Relaxed crystal structures

Ca3GeN3 (R-3), relaxed in HSE06:
{"group": "R-3", "cell": {"a": 9.181, "c": 9.29}, "sites": [["Ca", "18f", 0.0463, 0.2784, 0.1763], ["Ge", "6c", 0, 0, 0.3692], ["N", "18f", 0.0424, 0.2136, 0.6952]]}

CaTiN2 (Pmmn), relaxed in HSE06:
{"group": "Pmmn", "origin": 2, "cell": {"a": 3.666, "b": 3.862, "c": 7.526}, "sites": [["Ca", "2a", 0.25, 0.25, 0.85], ["Ti", "2a", 0.25, 0.25, 0.4074], ["N", "2b", 0.25, 0.75, 0.4821], ["N", "2a", 0.25, 0.25, 0.1652]]}
